Relaxed structures from a DFT study of gaseous GeH3(OSiMe3); name: (trimethylsiloxy)germane

They can include metastable forms and fragments. An ion may have rearranged or come apart. Learned potentials proposed many of the starting structures.

The neutral form of GeH3(OSiMe3) (3 C, 1 Ge, 12 H, 1 O and 1 Si atoms, singlet), relaxed in ωB97X-D3(BJ):
18
pbc="F F F"
Ge 1.448 -2.165 0.535
H 0.313 -2.962 -0.137
H 1.901 -2.843 1.834
H 2.624 -1.995 -0.442
C -1.919 -0.186 0.278
Si -0.159 0.424 0.122
C 0.348 0.4 -1.68
C 0.004 2.14 0.829
O 0.844 -0.564 0.985
H -2.022 -1.21 -0.115
H -2.611 0.461 -0.287
H -2.242 -0.192 1.331
H 0.254 -0.61 -2.113
H -0.29 1.073 -2.275
H 1.393 0.726 -1.804
H 1.039 2.507 0.736
H -0.658 2.847 0.304
H -0.265 2.149 1.897

The cation of GeH3(OSiMe3) (3 C, 1 Ge, 12 H, 1 O and 1 Si atoms, charge +1, doublet), relaxed in ωB97X-D3(BJ):
18
pbc="F F F"
Ge 1.197 2.586 -0.321
H 0.507 3.055 -1.6
H 1.231 3.615 0.802
H 2.532 1.883 -0.575
C -1.292 -0.87 1.669
Si -0.106 -0.291 0.392
C 1.316 -1.361 -0.073
C -1.373 -0.53 -1.405
O 0.091 1.277 0.318
H -2.187 -0.232 1.715
H -1.586 -1.917 1.506
H -0.779 -0.806 2.646
H 2.041 -1.337 0.76
H 1.002 -2.406 -0.215
H 1.829 -1.008 -0.979
H -2.196 0.143 -1.139
H -1.55 -1.61 -1.322
H -0.676 -0.191 -2.179

The anion of GeH3(OSiMe3) (3 C, 1 Ge, 12 H, 1 O and 1 Si atoms, charge -1, doublet), relaxed in ωB97X-D3(BJ):
18
pbc="F F F"
Ge 0.196 -2.778 0.041
H -0.629 -4.016 -0.706
H 0.535 -3.519 1.376
H 1.509 -2.85 -0.815
C -1.783 0.647 0.462
Si 0.078 0.416 0.222
C 0.398 0.592 -1.634
C 0.905 1.905 1.047
O 0.647 -0.946 0.848
H -2.333 -0.166 -0.04
H -2.132 1.612 0.053
H -2.04 0.612 1.534
H -0.121 -0.205 -2.19
H 0.05 1.568 -2.016
H 1.476 0.499 -1.849
H 1.997 1.874 0.894
H 0.527 2.86 0.639
H 0.719 1.896 2.134

The neutral form of GeH2(OSiMe3) (3 C, 1 Ge, 11 H, 1 O and 1 Si atoms, doublet), relaxed in ωB97X-D3(BJ):
17
pbc="F F F"
Ge 2.785 -0.475 0.384
H 3.92 0.385 0.99
H 3.023 -0.742 -1.129
C -1.119 1.781 -0.126
Si -0.246 0.151 0.108
C -1.062 -0.846 1.459
C -0.246 -0.831 -1.484
O 1.313 0.493 0.551
H -0.641 2.374 -0.922
H -2.175 1.626 -0.402
H -1.093 2.375 0.801
H -2.109 -1.076 1.204
H -1.057 -0.294 2.413
H -0.535 -1.801 1.618
H 0.257 -1.804 -1.36
H -1.279 -1.031 -1.814
H 0.266 -0.285 -2.292

The cation of GeH2(OSiMe3) (3 C, 1 Ge, 11 H, 1 O and 1 Si atoms, charge +1, singlet), relaxed in ωB97X-D3(BJ):
17
pbc="F F F"
Ge 2.794 -0.039 0.105
H 3.953 0.433 0.965
H 2.932 -0.822 -1.193
C -1.051 1.784 -0.113
Si -0.364 0.088 0.124
C -1.15 -0.877 1.487
C -0.198 -0.87 -1.459
O 1.278 0.359 0.676
H -0.504 2.347 -0.886
H -2.104 1.716 -0.433
H -1.023 2.36 0.825
H -2.208 -1.069 1.242
H -1.122 -0.321 2.436
H -0.661 -1.852 1.638
H 0.287 -1.85 -1.315
H -1.204 -1.074 -1.86
H 0.344 -0.312 -2.24

The anion of GeH2(OSiMe3) (3 C, 1 Ge, 11 H, 1 O and 1 Si atoms, charge -1, singlet), relaxed in ωB97X-D3(BJ):
17
pbc="F F F"
Ge -1.484 2.656 -0.365
H -1.799 1.623 -1.582
H -2.619 1.972 0.571
C 0.83 -0.307 -1.606
Si 0.281 0.106 0.15
C -1.189 -0.999 0.556
C 1.695 -0.405 1.297
O -0.013 1.673 0.357
H 0.041 -0.021 -2.32
H 1.039 -1.385 -1.725
H 1.744 0.254 -1.866
H -2.031 -0.764 -0.114
H -0.931 -2.067 0.447
H -1.529 -0.823 1.59
H 1.418 -0.234 2.35
H 2.597 0.193 1.085
H 1.953 -1.472 1.177
